Relaxed point defects in Zr12N23Li23 (P1)

Each is one defect in a periodic cell, named by the atoms that it adds and removes. Nearby atoms may have rearranged, and its site needn't be the most stable one. Unless it was free, the lattice is the bulk crystal's, which may come from another functional.

One N vacancy (Li46N45Zr24), relaxed in r2SCAN:
115
Lattice="-0.0049 -7.6548 8.4152 -7.6172 8.4625 0.0052 -17.04 7.6406 -8.4183" pbc="T T T"
Zr -19.569 10.471 -8.39
Zr -23.285 14.59 -8.285
Zr -18.35 7.761 -6.94
N -18.782 9.88 -6.367
N -22.591 14.041 -6.387
Li -19.517 11.788 -5.914
Zr -16.988 5.175 -5.553
Zr -20.832 9.335 -5.593
Li -13.921 6.987 -5.374
Li -17.441 11.121 -5.266
N -21.325 11.438 -4.97
N -17.628 7.177 -4.95
N -10.567 4.543 -4.819
N -14.287 8.848 -4.779
Li -14.397 4.873 -4.529
Li -18.25 9.086 -4.479
Li -16.104 8.3 -4.268
Zr -11.126 6.61 -4.21
Li -12.376 4.163 -3.868
N -16.274 4.548 -3.56
N -20.083 8.749 -3.531
N -13.12 6.091 -3.413
N -16.908 10.329 -3.443
Li -17.03 6.5 -3.087
Li -20.813 10.686 -3.116
Zr -18.32 3.999 -2.826
Zr -9.783 3.989 -2.807
Zr -22.031 8.225 -2.818
Zr -13.598 8.201 -2.789
Li -14.934 5.741 -2.49
Li -18.785 9.982 -2.467
N -18.812 6.052 -2.156
N -10.299 6.062 -2.157
N -22.644 10.273 -2.164
N -14.11 10.297 -2.158
N -11.836 3.402 -2.02
N -15.628 7.641 -1.989
Li -15.713 3.747 -1.722
Li -7.227 3.711 -1.678
Li -19.481 7.939 -1.701
Li -10.98 7.964 -1.728
Zr -16.21 9.687 -1.552
Zr -20.845 5.487 -1.396
Zr -12.301 5.496 -1.384
Li -13.645 3.025 -1.061
Li -5.131 3.058 -1.08
Li -17.417 7.265 -1.007
Li -8.934 7.297 -0.963
N -17.532 3.352 -0.767
N -9.032 3.373 -0.774
N -21.37 7.587 -0.745
N -12.827 7.598 -0.736
N -10.528 0.702 -0.623
N -1.992 0.729 -0.623
N -14.376 4.956 -0.617
N -5.854 4.973 -0.611
Li -14.457 1.047 -0.377
Li -5.884 1.082 -0.374
Li -18.257 5.273 -0.327
Li -9.718 5.273 -0.33
Zr -11.024 2.813 0.013
Zr -14.805 6.948 0.033
Li -3.862 0.34 0.331
Li -12.418 0.356 0.336
Li -16.189 4.58 0.359
Li -7.673 4.6 0.368
N -20.057 4.891 0.637
N -11.535 4.898 0.629
N -13.1 2.237 0.791
N -4.573 2.237 0.783
N -16.863 6.527 0.803
N -8.328 6.536 0.817
Li -8.463 2.637 1.056
Li -17.013 2.674 1.114
Li -20.734 6.763 1.132
Li -12.243 6.783 1.127
Zr -13.611 4.296 1.422
Zr -5.09 4.292 1.439
Zr -9.868 0.102 1.481
Li -18.682 6.072 1.744
Li -10.165 6.099 1.728
Li -6.407 1.749 1.813
Li -14.946 1.758 1.83
N -10.263 2.216 2.039
N -14.08 6.385 2.009
N -11.827 -0.421 2.161
N -3.291 -0.42 2.154
N -15.628 3.793 2.199
N -7.1 3.785 2.192
Li -10.995 4.142 2.492
Zr -8.458 -2.472 2.837
Zr -12.328 1.694 2.846
Li -5.402 -0.668 3.046
Li -8.921 3.448 3.124
N -9.127 -0.481 3.445
N -12.811 3.788 3.445
N -2.051 -3.11 3.589
N -5.759 1.193 3.627
Li -5.87 -2.758 3.853
Li -7.588 0.645 3.983
Li -9.738 1.426 3.957
Zr -2.596 -1.037 4.195
Zr -14.846 3.248 4.215
Zr -6.345 3.222 4.205
Li -3.869 -3.493 4.551
N -7.751 -3.107 4.847
N -11.565 1.094 4.863
N -4.6 -1.552 5.002
N -8.38 2.673 4.977
Li -8.541 -1.177 5.285
Li -12.29 3.002 5.315
Li -6.381 -2.003 5.913
Li -10.253 2.33 5.947
N -3.316 -4.24 6.391
Zr -0.082 -6.277 6.921
